Relaxed structures from a DFT study of these cases:
- (tert-butylimido)tris(dimethylamido)tantalum adsorbed on a full inhibitor layer of butanethiol (bound by BuSH → C4H9* + S* + ½ H2; 2.7 per nm²) on bare W(110)
- the reaction Ta(NtBu)(NMe2)3 → Ta(NtBu)(NMe2)2* + NMe2* (Ta(NtBu)(NMe2)3 = (tert-butylimido)tris(dimethylamido)tantalum) at a full inhibitor layer of butanethiol (bound by BuSH → C4H9* + S* + ½ H2; 2.7 per nm²) on bare W(110)
- the reaction Ta(NtBu)(NMe2)3 → C10H26N4Ta* + H* (by C-H scission; Ta(NtBu)(NMe2)3 = (tert-butylimido)tris(dimethylamido)tantalum) at a full inhibitor layer of butanethiol (bound by BuSH → C4H9* + S* + ½ H2; 2.7 per nm²) on bare W(110)
- the reaction [S]* + Ta(NtBu)(NMe2)3 → NMe2* + [S]Ta(NtBu)(NMe2)2* (Ta(NtBu)(NMe2)3 = (tert-butylimido)tris(dimethylamido)tantalum) at a full inhibitor layer of butanethiol (bound by BuSH → C4H9* + S* + ½ H2; 2.7 per nm²) on bare W(110)
- (tert-butylimido)tris(dimethylamido)tantalum adsorbed on a full inhibitor layer of butanethiol (bound by BuSH → C4H9* + S* + ½ H2; 2.7 per nm²), less one molecule per cell, on bare W(110)
- the reaction Ta(NtBu)(NMe2)3 → Ta(NtBu)(NMe2)2* + NMe2* (Ta(NtBu)(NMe2)3 = (tert-butylimido)tris(dimethylamido)tantalum) at a full inhibitor layer of butanethiol (bound by BuSH → C4H9* + S* + ½ H2; 2.7 per nm²), less one molecule per cell, on bare W(110)
- the reaction [S]* + Ta(NtBu)(NMe2)3 → NMe2* + [S]Ta(NtBu)(NMe2)2 (Ta(NtBu)(NMe2)3 = (tert-butylimido)tris(dimethylamido)tantalum) at a full inhibitor layer of butanethiol (bound by BuSH → C4H9* + S* + ½ H2; 2.7 per nm²), less one molecule per cell, on bare W(110)
- the reaction Ta(NtBu)(NMe2)3 → C10H26N4Ta* + H* (by C-H scission; Ta(NtBu)(NMe2)3 = (tert-butylimido)tris(dimethylamido)tantalum) at a full inhibitor layer of butanethiol (bound by BuSH → C4H9* + S* + ½ H2; 2.7 per nm²), less one molecule per cell, on bare W(110)

They can include metastable forms and reference structures, such as a clean host or a free molecule. Learned potentials proposed many of the starting structures, and made any amorphous part.

A slab (C22H54N4S3TaW84), relaxed in r2SCAN+rVV10 with the first 42 atoms held:
168
Lattice="12.9382 0 0 -5.9863 11.47 0 0 0 27.5" pbc="T T F"
W 3.862 0.273 6
W 11.586 0.819 6
W 6.373 1.365 6
W 1.159 1.912 6
W 8.883 2.458 6
W 3.669 3.004 6
W -1.545 3.55 6
W 6.179 4.096 6
W 0.965 4.643 6
W 8.69 5.189 6
W 3.476 5.735 6
W -1.738 6.281 6
W 5.986 6.827 6
W 0.772 7.374 6
W 8.497 7.92 6
W 3.283 8.466 6
W -1.931 9.012 6
W 5.793 9.558 6
W 0.579 10.104 6
W -4.635 10.651 6
W 3.09 11.197 6
W 0 0 8.235
W 7.724 0.546 8.235
W 2.51 1.092 8.235
W 10.235 1.639 8.235
W 5.021 2.185 8.235
W -0.193 2.731 8.235
W 7.531 3.277 8.235
W 2.317 3.823 8.235
W 10.042 4.37 8.235
W 4.828 4.916 8.235
W -0.386 5.462 8.235
W 7.338 6.008 8.235
W 2.124 6.554 8.235
W -3.09 7.101 8.235
W 4.635 7.647 8.235
W -0.579 8.193 8.235
W 7.145 8.739 8.235
W 1.931 9.285 8.235
W -3.283 9.832 8.235
W 4.441 10.378 8.235
W -0.772 10.924 8.235
W 3.891 0.265 10.431
W -1.563 3.54 10.415
W 5.968 6.847 10.445
W 11.59 0.814 10.471
W 6.389 1.369 10.511
W 1.158 1.895 10.455
W 8.866 2.45 10.493
W 3.664 3.001 10.467
W 6.181 4.104 10.488
W 0.968 4.628 10.464
W 8.667 5.18 10.495
W 3.467 5.729 10.476
W -1.749 6.274 10.49
W 0.774 7.366 10.483
W 8.484 7.914 10.47
W 3.28 8.463 10.462
W -1.922 9.017 10.495
W 5.808 9.558 10.472
W 0.59 10.127 10.466
W -4.634 10.644 10.499
W 3.094 11.207 10.477
W 2.59 1.055 12.604
W 5.014 2.167 12.589
W -0.275 2.76 12.582
W 2.315 3.808 12.625
W 9.999 4.285 12.601
W 4.811 4.884 12.635
W -0.432 5.425 12.643
W 7.256 6.031 12.58
W 4.605 7.67 12.629
W -0.542 8.246 12.629
W 1.931 9.228 12.625
W -3.247 9.816 12.586
W 4.429 10.424 12.578
W 10.236 1.643 12.711
W 2.121 6.529 12.708
W -3.102 7.102 12.72
W -5.903 11.435 12.703
W 7.756 0.525 12.76
W 7.121 8.788 12.772
W -0.723 10.949 12.88
W 7.423 3.271 12.985
S 1.225 2.091 14.294
S 8.813 5.511 14.321
C 9.639 0.285 14.373
S -1.281 6.813 14.389
C 2.866 7.854 14.379
H 6.944 7.852 14.517
H 10.461 2.359 14.575
H 1.658 5.978 14.622
H 2.499 8.908 14.604
H 4.129 10.76 14.631
H 8.557 0.118 14.69
H 3.941 7.888 14.717
H 4.775 4.037 14.796
C 7.054 10.107 14.751
H 3.038 0.182 15.127
H -2.901 9.861 15.056
H 6.097 10.455 15.133
N -1.004 10.798 15.073
C 10.191 1.427 15.214
N 6.757 3.32 15.207
H 5.992 5.301 15.225
C 2.066 6.883 15.224
H -5.092 10.743 15.153
C 7.242 8.689 15.268
H 3.428 2.361 15.425
C 5.658 4.275 15.426
Ta 6.118 1.17 15.51
H 1.14 7.368 15.54
H 8.289 8.468 15.486
C -2.413 10.772 15.473
H 12.255 0.932 15.572
H -0.924 8.762 15.64
H 0.649 9.576 15.567
H 9.342 1.81 15.774
C -0.395 9.693 15.841
H -0.987 3.377 15.972
C 11.396 1.289 16.133
H 3.604 5.64 16.055
H 8.661 3.254 16.196
H 5.315 8.56 16.213
C 7.66 3.638 16.347
C 2.767 6.246 16.413
C 3.517 2.314 16.51
H 5.306 4.227 16.464
H 7.748 4.721 16.466
C 6.359 8.345 16.469
H 1.368 4.602 16.613
H -2.508 10.708 16.568
N 7.287 0.487 16.683
H 6.423 7.269 16.668
H 2.484 9.502 16.723
H 3.797 10.682 16.65
C -1.196 2.639 16.752
H 11.194 0.556 16.919
H 2.702 1.681 16.89
N 4.814 1.805 16.893
H 3.356 3.324 16.903
H -0.478 9.917 16.906
H 3.194 7.043 17.034
C 1.788 5.408 17.223
H 7.25 3.231 17.277
C 3.018 10.271 17.284
H -0.309 2.563 17.385
H 10.924 3.029 17.364
H 6.676 10.204 17.539
H 0.954 6.022 17.572
C 6.764 9.129 17.709
C 2.036 11.344 17.777
H 9.405 1.557 17.877
H 7.801 8.917 17.982
H 2.263 4.958 18.097
H 3.497 9.79 18.142
C 4.978 1.939 18.324
H 0.772 9.664 18.39
C 8.785 0.964 18.545
H 5.988 1.683 18.626
H 4.778 2.976 18.634
H 6.133 8.87 18.562
C 1.104 10.626 18.778
H 4.267 1.302 18.872
H 8.09 1.641 19.047
H 0.227 11.218 19.026
H 9.428 0.515 19.306
H 1.66 10.433 19.699

A slab (C22H54N4S3TaW84), relaxed in r2SCAN+rVV10 with the first 42 atoms held:
168
Lattice="12.9382 0 0 -5.9863 11.47 0 0 0 27.5" pbc="T T F"
W 3.862 0.273 6
W 11.586 0.819 6
W 6.373 1.365 6
W 1.159 1.912 6
W 8.883 2.458 6
W 3.669 3.004 6
W -1.545 3.55 6
W 6.179 4.096 6
W 0.965 4.643 6
W 8.69 5.189 6
W 3.476 5.735 6
W -1.738 6.281 6
W 5.986 6.827 6
W 0.772 7.374 6
W 8.497 7.92 6
W 3.283 8.466 6
W -1.931 9.012 6
W 5.793 9.558 6
W 0.579 10.104 6
W -4.635 10.651 6
W 3.09 11.197 6
W 0 0 8.235
W 7.724 0.546 8.235
W 2.51 1.092 8.235
W 10.235 1.639 8.235
W 5.021 2.185 8.235
W -0.193 2.731 8.235
W 7.531 3.277 8.235
W 2.317 3.823 8.235
W 10.042 4.37 8.235
W 4.828 4.916 8.235
W -0.386 5.462 8.235
W 7.338 6.008 8.235
W 2.124 6.554 8.235
W -3.09 7.101 8.235
W 4.635 7.647 8.235
W -0.579 8.193 8.235
W 7.145 8.739 8.235
W 1.931 9.285 8.235
W -3.283 9.832 8.235
W 4.441 10.378 8.235
W -0.772 10.924 8.235
W 3.89 0.26 10.44
W 1.16 1.9 10.449
W -1.564 3.545 10.419
W 5.964 6.834 10.43
W 11.591 0.814 10.472
W 6.386 1.366 10.516
W 8.868 2.447 10.495
W 3.664 3.002 10.468
W 6.18 4.097 10.487
W 0.965 4.634 10.466
W 8.668 5.178 10.494
W 3.466 5.728 10.476
W -1.746 6.281 10.493
W 0.778 7.367 10.485
W 8.49 7.92 10.465
W 3.279 8.466 10.465
W -1.915 9.025 10.494
W 5.809 9.557 10.461
W 0.588 10.131 10.477
W -4.628 10.653 10.488
W 3.094 11.204 10.477
W 2.603 1.08 12.608
W 5.022 2.166 12.603
W -0.268 2.779 12.583
W 2.317 3.812 12.628
W 9.998 4.283 12.608
W 4.816 4.882 12.634
W -0.43 5.441 12.648
W 7.267 6.018 12.579
W 4.611 7.663 12.615
W -0.542 8.261 12.633
W 1.938 9.228 12.62
W -3.301 9.854 12.634
W 4.467 10.429 12.605
W 0.057 0.01 12.676
W 10.246 1.646 12.716
W 2.126 6.531 12.716
W -3.095 7.108 12.71
W 7.124 8.737 12.675
W 7.775 0.524 12.76
W -0.755 10.948 12.933
W 7.431 3.266 12.986
S 1.207 2.038 14.297
S 8.844 5.561 14.307
C 9.628 0.267 14.365
S -1.279 6.848 14.395
C 2.909 7.848 14.38
C -4.996 9.897 14.399
H 10.515 2.306 14.62
H 1.703 5.974 14.643
H 6.772 7.996 14.557
H 2.569 8.902 14.611
H -3.902 9.993 14.625
H 4.124 10.739 14.627
H 8.533 0.116 14.678
H 3.992 7.868 14.704
H 4.875 4.112 14.841
H -5.417 10.854 14.779
C 10.206 1.373 15.231
N 6.861 3.399 15.21
H 6.096 5.38 15.238
C 2.113 6.883 15.235
C 7.377 8.735 15.204
N -0.785 10.799 15.165
H 3.477 2.307 15.325
H 1.03 9.748 15.386
H 12.2 0.653 15.526
Ta 6.207 1.256 15.54
C 5.768 4.354 15.451
H -0.43 8.751 15.529
H -2.778 11.446 15.492
H 1.192 7.373 15.558
H 8.197 8.104 15.559
H 9.378 1.767 15.816
H -2.48 9.704 15.76
C 0.015 9.718 15.766
H 5.64 9.753 15.925
C -2.07 10.716 15.876
H -0.789 3.133 16.012
C 11.404 1.1 16.123
H 8.797 3.345 16.135
H 3.647 5.636 16.06
C 7.796 3.71 16.329
C 6.436 9.123 16.335
C 3.555 2.37 16.409
C 2.826 6.259 16.423
H 5.439 4.308 16.497
H 7.87 4.791 16.469
H 3.515 10.583 16.623
H 3.356 3.407 16.702
H 1.389 4.655 16.68
H 5.95 8.219 16.719
N 7.323 0.645 16.802
H 2.76 1.748 16.847
N 4.861 1.94 16.844
C -1.033 2.385 16.772
H 11.137 0.368 16.89
H 0.035 9.835 16.85
H -1.92 10.895 16.949
H 3.275 7.063 17.019
H -5.291 10.756 17.105
H 2.275 9.48 17.216
H 7.422 3.278 17.26
C 1.853 5.45 17.271
H -0.132 2.203 17.362
H 11.154 2.825 17.432
C 7.166 9.842 17.463
C 2.901 10.331 17.484
H 1.051 6.089 17.648
C 8.025 0.056 17.928
H 9.612 1.554 17.899
H 7.942 9.202 17.89
H 2.347 4.989 18.128
C 4.988 2.146 18.27
H 3.561 10.02 18.299
H 6.48 10.121 18.265
H 4.674 3.167 18.536
C 8.904 1.122 18.599
H 6.015 2.01 18.591
H 0.333 10.315 18.603
H 4.342 1.457 18.835
H 8.285 1.93 18.993
C 1.072 11.003 19.011
H 9.463 0.685 19.43
H 6.531 0.342 19.51
H 1.651 10.466 19.767

A slab (C12H27S3W84), relaxed in r2SCAN+rVV10 with the first 42 atoms held:
126
Lattice="12.9382 0 0 -5.9863 11.47 0 0 0 25" pbc="T T F"
W 3.862 0.273 6
W 11.586 0.819 6
W 6.373 1.365 6
W 1.159 1.912 6
W 8.883 2.458 6
W 3.669 3.004 6
W -1.545 3.55 6
W 6.179 4.096 6
W 0.965 4.643 6
W 8.69 5.189 6
W 3.476 5.735 6
W -1.738 6.281 6
W 5.986 6.827 6
W 0.772 7.374 6
W 8.497 7.92 6
W 3.283 8.466 6
W -1.931 9.012 6
W 5.793 9.558 6
W 0.579 10.104 6
W -4.635 10.651 6
W 3.09 11.197 6
W 0 0 8.235
W 7.724 0.546 8.235
W 2.51 1.092 8.235
W 10.235 1.639 8.235
W 5.021 2.185 8.235
W -0.193 2.731 8.235
W 7.531 3.277 8.235
W 2.317 3.823 8.235
W 10.042 4.37 8.235
W 4.828 4.916 8.235
W -0.386 5.462 8.235
W 7.338 6.008 8.235
W 2.124 6.554 8.235
W -3.09 7.101 8.235
W 4.635 7.647 8.235
W -0.579 8.193 8.235
W 7.145 8.739 8.235
W 1.931 9.285 8.235
W -3.283 9.832 8.235
W 4.441 10.378 8.235
W -0.772 10.924 8.235
W 3.883 0.251 10.443
W -1.544 3.544 10.417
W 5.972 6.85 10.437
W 11.59 0.818 10.485
W 6.379 1.378 10.468
W 1.165 1.899 10.47
W 8.875 2.458 10.484
W 3.669 2.993 10.48
W 6.177 4.106 10.479
W 0.974 4.633 10.474
W 8.681 5.204 10.477
W 3.471 5.731 10.48
W -1.746 6.281 10.505
W 0.774 7.364 10.49
W 8.486 7.924 10.481
W 3.276 8.466 10.474
W -1.941 8.988 10.481
W 5.801 9.567 10.482
W 0.582 10.113 10.457
W -4.633 10.651 10.502
W 3.093 11.203 10.481
W 2.614 1.078 12.63
W 5.073 2.201 12.622
W -0.244 2.767 12.61
W 10.064 4.298 12.599
W 4.81 4.888 12.621
W 7.277 6.043 12.613
W 4.607 7.676 12.63
W 1.914 9.225 12.64
W 4.452 10.441 12.644
W -0.773 10.92 12.598
W 0.044 0.004 12.704
W 7.753 0.537 12.667
W 10.232 1.636 12.714
W 7.517 3.297 12.688
W 2.343 3.809 12.657
W -0.419 5.448 12.67
W 2.127 6.526 12.726
W -3.12 7.077 12.741
W -0.577 8.243 12.668
W 7.145 8.756 12.715
W -3.293 9.841 12.672
S 1.288 2.097 14.349
C 9.426 0.387 14.421
S 8.549 4.96 14.359
S -1.353 6.868 14.448
C 2.899 7.842 14.384
C -4.952 9.929 14.456
H 10.516 2.345 14.597
H 1.764 5.899 14.596
H 6.8 8.036 14.611
H 8.337 0.24 14.695
H 3.991 7.937 14.677
H 2.463 8.852 14.663
H -3.857 10.055 14.719
H 3.917 10.884 14.735
H -5.397 10.891 14.807
C 9.996 1.535 15.242
C 2.249 6.76 15.224
C 7.388 8.782 15.262
H 4.065 5.694 15.598
H 9.176 2.115 15.674
H 1.367 7.157 15.734
H 8.191 8.149 15.65
H 11.857 0.641 15.773
H 5.621 9.803 15.896
H 2.2 4.114 16.139
C 3.193 6.034 16.172
C 11.046 1.175 16.279
H -0.914 3.105 16.256
C 6.411 9.197 16.353
H 5.927 8.298 16.749
C 2.532 4.857 16.869
H 3.559 6.762 16.906
H 10.606 0.479 17.001
C 11.592 2.41 16.981
H -5.373 10.878 17.112
H 1.658 5.176 17.443
H 10.801 2.937 17.519
C 7.09 9.965 17.479
H 3.225 4.363 17.551
H -0.565 2.146 17.696
H 7.865 9.357 17.953
H 6.371 10.252 18.248

A slab (C22H54N4S3TaW84), relaxed in r2SCAN+rVV10 with the first 42 atoms held:
168
Lattice="12.9382 0 0 -5.9863 11.47 0 0 0 27.5" pbc="T T F"
W 3.862 0.273 6
W 11.586 0.819 6
W 6.373 1.365 6
W 1.159 1.912 6
W 8.883 2.458 6
W 3.669 3.004 6
W -1.545 3.55 6
W 6.179 4.096 6
W 0.965 4.643 6
W 8.69 5.189 6
W 3.476 5.735 6
W -1.738 6.281 6
W 5.986 6.827 6
W 0.772 7.374 6
W 8.497 7.92 6
W 3.283 8.466 6
W -1.931 9.012 6
W 5.793 9.558 6
W 0.579 10.104 6
W -4.635 10.651 6
W 3.09 11.197 6
W 0 0 8.235
W 7.724 0.546 8.235
W 2.51 1.092 8.235
W 10.235 1.639 8.235
W 5.021 2.185 8.235
W -0.193 2.731 8.235
W 7.531 3.277 8.235
W 2.317 3.823 8.235
W 10.042 4.37 8.235
W 4.828 4.916 8.235
W -0.386 5.462 8.235
W 7.338 6.008 8.235
W 2.124 6.554 8.235
W -3.09 7.101 8.235
W 4.635 7.647 8.235
W -0.579 8.193 8.235
W 7.145 8.739 8.235
W 1.931 9.285 8.235
W -3.283 9.832 8.235
W 4.441 10.378 8.235
W -0.772 10.924 8.235
W 3.875 0.254 10.444
W -1.534 3.544 10.406
W 5.938 6.816 10.448
W 11.605 0.814 10.48
W 6.396 1.377 10.477
W 1.167 1.884 10.481
W 8.877 2.448 10.478
W 3.679 3.025 10.486
W 6.18 4.106 10.475
W 0.98 4.634 10.466
W 8.683 5.201 10.457
W 3.464 5.734 10.491
W -1.746 6.279 10.493
W 0.77 7.373 10.476
W 8.484 7.922 10.471
W 3.278 8.472 10.477
W -1.943 8.999 10.476
W 5.81 9.577 10.489
W 0.597 10.135 10.463
W -4.619 10.65 10.496
W 3.095 11.21 10.48
W 2.593 1.107 12.632
W 10.284 1.619 12.646
W 5.045 2.187 12.585
W -0.226 2.822 12.621
W 2.327 3.856 12.648
W 10.118 4.244 12.591
W 7.26 6.021 12.603
W -0.565 8.26 12.612
W 7.114 8.673 12.611
W 1.972 9.293 12.627
W 4.456 10.361 12.626
W -0.799 10.92 12.594
W 7.564 3.274 12.672
W -0.378 5.478 12.669
W 2.116 6.563 12.672
W -3.116 7.046 12.713
W 4.633 7.632 12.656
W -3.335 9.826 12.706
W -0.027 0.058 12.86
W 7.679 0.584 12.871
W 4.862 4.84 12.895
S 8.707 5.161 14.265
S 1.143 1.912 14.371
S -1.337 6.893 14.408
C -4.929 9.818 14.362
C 11.218 0.135 14.484
H 10.604 1.115 14.529
C 2.676 7.898 14.458
H 2.485 9.03 14.544
H 4.393 10.815 14.544
H 7.329 8.962 14.657
H -5.522 10.709 14.69
H 3.752 7.908 14.776
H -2.718 9.719 14.773
H -0.821 11.115 14.823
N 7.116 0.496 15.061
N 5.05 4.522 15.122
H 0.479 9.947 15.228
H 3.229 3.443 15.297
C -3.717 9.79 15.305
Ta 6.321 2.605 15.403
H 1.592 6.251 15.448
C 0.118 10.965 15.402
H 3.083 5.189 15.508
H 6.652 5.856 15.543
H 3.715 1.069 15.559
C 1.829 7.31 15.609
H 0.854 7.802 15.566
C 3.713 4.325 15.714
H 5.048 6.569 15.708
H -3.776 7.691 15.743
H 9.013 0.956 15.847
H -3.663 10.748 15.827
H 2.641 10.685 15.799
C 5.634 5.656 15.865
C 11.675 0.084 15.983
C 8.227 0.22 15.979
H 10.243 2.825 15.951
H 12.712 0.416 16.086
H 5.994 9.409 16.051
H 10.301 4.563 16.18
C -3.755 8.632 16.3
N 7.673 3.194 16.4
H -0.184 11.065 16.452
H 11.09 0.812 16.556
C 3.849 1.284 16.622
H 4.442 9.928 16.638
C 5.505 10.189 16.64
C 10.118 3.619 16.689
H -1.63 8.644 16.71
H 3.787 4.198 16.803
N 5.084 2.005 16.86
H 5.642 5.43 16.94
H 8.242 8.689 16.859
H 7.876 0.266 17.017
H 2.979 1.869 16.952
H 3.425 7.066 17.047
C 2.423 7.502 17
H 3.837 0.335 17.176
H 8.326 5.686 17.166
H 2.544 8.576 17.187
C 8.722 3.56 17.339
C -2.575 8.654 17.259
H 10.885 3.502 17.459
C 8.402 4.931 17.949
H 1.445 5.803 17.919
H -2.586 7.78 17.913
H -2.594 9.547 17.891
H 0.528 7.303 18.036
H 9.214 1.579 18.11
C 1.536 6.882 18.072
C 6.031 10.18 18.069
H 7.096 10.427 18.098
C 5.195 2.306 18.276
C 8.802 2.52 18.474
H 6.008 3.001 18.459
H 7.46 4.905 18.502
H 5.9 9.202 18.536
H 4.263 2.76 18.643
H 9.199 5.224 18.637
H 5.507 10.918 18.682
H 5.361 1.394 18.869
H 7.828 2.32 18.917
H 1.937 7.048 19.073
H 9.466 2.895 19.256

A slab (C22H54N4S3TaW84), relaxed in r2SCAN+rVV10 with the first 42 atoms held:
168
Lattice="12.9382 0 0 -5.9863 11.47 0 0 0 27.5" pbc="T T F"
W 3.862 0.273 6
W 11.586 0.819 6
W 6.373 1.365 6
W 1.159 1.912 6
W 8.883 2.458 6
W 3.669 3.004 6
W -1.545 3.55 6
W 6.179 4.096 6
W 0.965 4.643 6
W 8.69 5.189 6
W 3.476 5.735 6
W -1.738 6.281 6
W 5.986 6.827 6
W 0.772 7.374 6
W 8.497 7.92 6
W 3.283 8.466 6
W -1.931 9.012 6
W 5.793 9.558 6
W 0.579 10.104 6
W -4.635 10.651 6
W 3.09 11.197 6
W 0 0 8.235
W 7.724 0.546 8.235
W 2.51 1.092 8.235
W 10.235 1.639 8.235
W 5.021 2.185 8.235
W -0.193 2.731 8.235
W 7.531 3.277 8.235
W 2.317 3.823 8.235
W 10.042 4.37 8.235
W 4.828 4.916 8.235
W -0.386 5.462 8.235
W 7.338 6.008 8.235
W 2.124 6.554 8.235
W -3.09 7.101 8.235
W 4.635 7.647 8.235
W -0.579 8.193 8.235
W 7.145 8.739 8.235
W 1.931 9.285 8.235
W -3.283 9.832 8.235
W 4.441 10.378 8.235
W -0.772 10.924 8.235
W -1.542 3.546 10.409
W 5.936 6.814 10.446
W 3.885 0.264 10.45
W 11.609 0.816 10.48
W 6.393 1.385 10.502
W 1.171 1.889 10.479
W 8.879 2.444 10.485
W 3.692 3.03 10.502
W 6.188 4.099 10.472
W 0.972 4.629 10.457
W 8.678 5.195 10.464
W 3.459 5.734 10.478
W -1.754 6.276 10.494
W 0.762 7.372 10.475
W 8.485 7.919 10.468
W 3.279 8.479 10.467
W -1.943 8.998 10.474
W 5.814 9.582 10.484
W 0.591 10.127 10.456
W -4.611 10.651 10.494
W 3.092 11.206 10.481
W 2.615 1.107 12.634
W 10.294 1.615 12.649
W -0.235 2.823 12.612
W 10.094 4.243 12.601
W 7.25 6.023 12.605
W 2.085 6.567 12.624
W 4.639 7.678 12.633
W -0.572 8.269 12.612
W 7.124 8.676 12.603
W 1.975 9.269 12.63
W 4.478 10.351 12.623
W -0.791 10.934 12.588
W 5.069 2.204 12.665
W 7.523 3.279 12.73
W 2.304 3.851 12.658
W -0.4 5.477 12.668
W -3.125 7.049 12.719
W -3.326 9.831 12.7
W 7.736 0.512 12.796
W -0.01 0.067 12.857
W 4.8 4.921 12.902
S 8.685 5.175 14.285
S 1.178 1.967 14.355
S -1.338 6.892 14.407
C 2.69 7.827 14.441
C -4.913 9.81 14.353
C 11.286 0.127 14.5
H 10.62 1.067 14.546
H 2.521 8.95 14.552
H 7.325 8.964 14.638
H 4.517 10.757 14.565
H 3.781 7.793 14.729
H -5.501 10.707 14.674
H -2.72 9.714 14.816
N 4.59 5.108 14.881
H 2.58 4.459 14.954
H -0.62 10.827 14.993
N 7.363 0.103 15.167
Ta 6.643 2.034 15.303
H 0.6 9.598 15.314
C -3.725 9.757 15.327
H 6.248 6.304 15.369
H 3.834 0.737 15.481
H 1.748 6.148 15.491
H 0.866 7.625 15.538
C 0.314 10.627 15.542
C 3.503 4.438 15.564
C 1.88 7.224 15.607
H -3.778 7.644 15.701
H 3.748 3.394 15.755
C 5.592 5.563 15.828
H 2.934 10.302 15.801
H 9.252 0.575 15.938
H -3.696 10.698 15.882
C 11.796 0.115 15.987
H -0.107 0.464 16.034
H 10.453 2.687 15.979
C 2.509 11.279 16.042
H 10.363 4.43 16.121
H 6.098 9.438 16.11
H 6.221 4.733 16.179
N 7.869 2.868 16.304
C -3.783 8.569 16.285
C 3.949 1.094 16.505
H 3.268 4.932 16.516
H 11.235 0.859 16.562
N 5.149 1.9 16.645
H 0.086 10.715 16.612
H 3.049 1.677 16.748
C 10.243 3.5 16.674
H 5.112 6.01 16.709
C 5.688 10.249 16.717
H -1.671 8.573 16.762
H 8.199 8.599 16.818
H 4.634 10 16.861
H 8.309 5.455 17.019
C 2.431 7.524 16.998
H 3.459 7.157 17.082
H 2.485 8.609 17.139
H 2.18 11.257 17.089
H 3.976 0.235 17.192
C 8.831 3.359 17.271
C -2.633 8.572 17.281
H 10.991 3.484 17.472
C 8.399 4.726 17.825
H -2.664 7.684 17.915
H -2.673 9.452 17.93
C 5.148 2.504 17.968
H 1.506 5.822 17.975
H 0.532 7.287 18.012
H -5.494 10.537 17.963
H 9.358 1.421 18.119
H 4.253 3.128 18.106
H 6.028 3.122 18.11
C 1.555 6.909 18.082
C 6.382 10.303 18.072
C 8.901 2.358 18.44
H 7.444 4.664 18.351
H 9.153 5.085 18.531
H 6.301 9.351 18.601
H 5.94 11.076 18.705
H 5.124 1.731 18.751
H 7.905 2.138 18.828
H 1.931 7.133 19.082
H 9.509 2.771 19.248
